Relaxed structures: In0.25Al0.0625Ga0.6875As/In0.375Ga0.625P on GaAs(001)

Each layer is strained to the substrate's lattice, and an alloy is one quasirandom cell.

A superlattice of the two layers (AlAs24Ga31In16P24), relaxed in r2SCAN:
96
Lattice="7.9917 0 0 0 7.9917 0 0 0 34.2724" pbc="T T T"
In 7.962 4.068 0.739
Ga 4.02 7.93 0.717
In 7.961 7.916 0.726
Ga 4.019 4.055 0.783
As 2.077 4.12 2.23
As 2.1 7.867 2.179
As 5.91 4.019 2.331
As 5.884 7.965 2.284
In 2.035 1.978 3.668
Ga 5.935 1.978 3.7
Ga 2.051 6.015 3.728
Ga 5.946 6.011 3.74
As 7.898 1.903 5.131
As 0.005 6.084 5.077
As 3.995 5.996 5.211
As 4.07 2 5.258
Ga 4.008 4.008 6.636
In 7.983 4.008 6.63
Ga 4.004 7.983 6.629
Ga 7.974 7.976 6.618
As 2.007 0.005 8.037
As 2.106 3.991 8.135
As 5.89 4.002 8.149
As 5.976 7.978 8.054
Al 2.044 1.973 9.502
Ga 5.938 1.971 9.5
Ga 2.051 6.018 9.497
Ga 5.944 6.015 9.499
As 7.988 1.992 10.801
As 7.983 5.996 10.797
As 3.992 1.965 11.005
As 4.013 6.024 10.996
Ga 4.013 4 12.391
In 7.961 3.998 12.421
In 7.962 7.986 12.431
Ga 4.014 7.984 12.468
As 2.103 4.067 13.87
As 2.079 7.918 13.918
As 5.904 0.019 14.013
As 5.875 3.976 13.965
In 2.042 2.015 15.435
Ga 5.929 2.015 15.445
Ga 2.052 5.975 15.357
Ga 5.942 5.977 15.365
As 0.003 5.915 16.686
As 3.996 5.993 16.836
As 7.892 2.085 16.88
As 4.078 1.988 17.028
Ga 4.011 4.059 18.321
Ga 7.974 4.071 18.275
Ga 4.013 7.918 18.343
In 7.976 7.925 18.326
P 1.99 4.101 19.591
P 6.001 4.123 19.626
P 2.105 7.883 19.719
P 5.887 7.866 19.755
In 2.036 2.036 21.066
In 5.959 2.038 21.07
Ga 2.032 5.95 21.08
Ga 5.964 5.951 21.119
P 0.011 5.984 22.364
P 0.003 1.991 22.516
P 3.99 5.879 22.481
P 3.996 2.109 22.634
In 0.005 4.027 23.967
Ga 3.995 4.029 23.977
In 0.006 7.946 23.967
In 3.996 7.957 23.968
P 2.104 4.011 25.392
P 5.893 4.012 25.389
P 2 7.987 25.507
P 5.998 7.986 25.503
Ga 2.031 5.964 26.741
Ga 5.967 5.964 26.741
Ga 2.033 2.038 26.75
Ga 5.966 2.038 26.75
P 0.006 2.116 28.029
P 0.004 5.889 27.984
P 3.997 2.002 28.119
P 3.997 5.992 28.071
Ga 0.005 4.034 29.424
Ga 3.996 4.028 29.403
In 0.007 7.973 29.415
Ga 3.996 7.96 29.408
P 2.022 4.084 30.734
P 5.976 4.079 30.717
P 2.117 7.906 30.817
P 5.882 7.91 30.801
Ga 5.944 5.971 32.138
In 2.065 2.022 32.211
In 5.933 2.023 32.198
Ga 2.057 5.971 32.172
P 7.977 5.988 33.372
P 7.99 2.001 33.611
P 4.025 5.963 33.587
P 4.004 2.019 33.824
